Relaxed structures: P2/c InTaO4(010) on P63mc ZnO(10-10)

2 cells of InTaO4(010) on 3 of ZnO(10-10), with [001] along [0001]; the film is strained by +1.7% and −0.7% in the plane and −0.3% along its normal. The learned potential PET-MAD placed the film on the substrate, for up to three pairs of terminations. DFT then relaxed up to 6 Å on each side of the interface, with the rest of the substrate held and the rest of the film rigid, and the same atoms of each slab alone.

The strained slab of P2/c InTaO4(010) alone (16 In, 64 O and 16 Ta atoms), relaxed in r2SCAN+rVV10:
96
Lattice="0 5.2019 0 -9.6961 0 0 0 0 35.84" pbc="T T F"
O -8.345 2.085 7.103
O -3.497 2.085 7.103
O -6.016 4.054 7.102
O -1.168 4.054 7.102
In -9.605 0.468 7.594
In -4.756 0.468 7.594
Ta -7.181 3.069 8.204
Ta -2.333 3.069 8.204
O -6.117 1.484 8.729
O -1.268 1.484 8.729
O -8.243 4.656 8.73
O -3.395 4.656 8.73
O -8.22 2.09 9.87
O -3.372 2.09 9.87
O -6.138 4.05 9.869
O -1.29 4.05 9.869
Ta -7.179 0.469 10.318
Ta -2.331 0.469 10.318
In -9.604 3.07 11.136
In -4.756 3.07 11.136
O -5.926 1.258 11.484
O -1.078 1.258 11.484
O -8.432 4.882 11.485
O -3.584 4.882 11.485
O -8.437 2.285 12.852
O -3.589 2.285 12.852
O -5.923 3.855 12.851
O -1.075 3.855 12.851
In -9.603 0.469 13.173
In -4.755 0.469 13.173
Ta -7.18 3.071 14.034
Ta -2.332 3.071 14.034
O -6.138 1.433 14.451
O -1.29 1.433 14.451
O -8.223 4.709 14.455
O -3.375 4.709 14.455
O -8.221 2.108 15.626
O -3.373 2.108 15.626
O -6.14 4.032 15.627
O -1.292 4.032 15.627
Ta -7.181 0.47 16.044
Ta -2.333 0.47 16.044
In -9.604 3.071 16.906
In -4.756 3.071 16.906
O -5.92 1.253 17.225
O -1.071 1.253 17.225
O -8.436 4.886 17.228
O -3.588 4.886 17.228
O -8.437 2.285 18.613
O -3.589 2.285 18.613
O -5.923 3.855 18.613
O -1.075 3.855 18.613
In -9.603 0.469 18.934
In -4.755 0.469 18.934
Ta -7.18 3.071 19.795
Ta -2.332 3.071 19.795
O -6.138 1.433 20.212
O -1.29 1.433 20.212
O -8.223 4.709 20.216
O -3.375 4.709 20.216
O -8.221 2.108 21.388
O -3.373 2.108 21.388
O -6.14 4.032 21.389
O -1.292 4.032 21.389
Ta -7.181 0.47 21.806
Ta -2.333 0.47 21.806
In -9.604 3.071 22.668
In -4.756 3.071 22.668
O -5.92 1.253 22.986
O -1.071 1.253 22.986
O -8.436 4.886 22.989
O -3.588 4.886 22.989
O -8.432 2.28 24.351
O -3.584 2.28 24.351
O -5.923 3.859 24.354
O -1.075 3.859 24.354
In -9.603 0.47 24.706
In -4.755 0.47 24.706
Ta -7.179 3.069 25.514
Ta -2.332 3.069 25.514
O -6.139 1.452 25.961
O -1.291 1.452 25.961
O -8.218 4.693 25.964
O -3.37 4.693 25.964
O -8.238 2.056 27.11
O -3.39 2.056 27.11
O -6.124 4.085 27.113
O -1.276 4.085 27.113
Ta -7.185 0.467 27.63
Ta -2.337 0.467 27.63
In -9.607 3.066 28.227
In -4.759 3.066 28.227
O -6.017 1.456 28.728
O -1.169 1.456 28.728
O -8.352 4.68 28.729
O -3.504 4.68 28.729
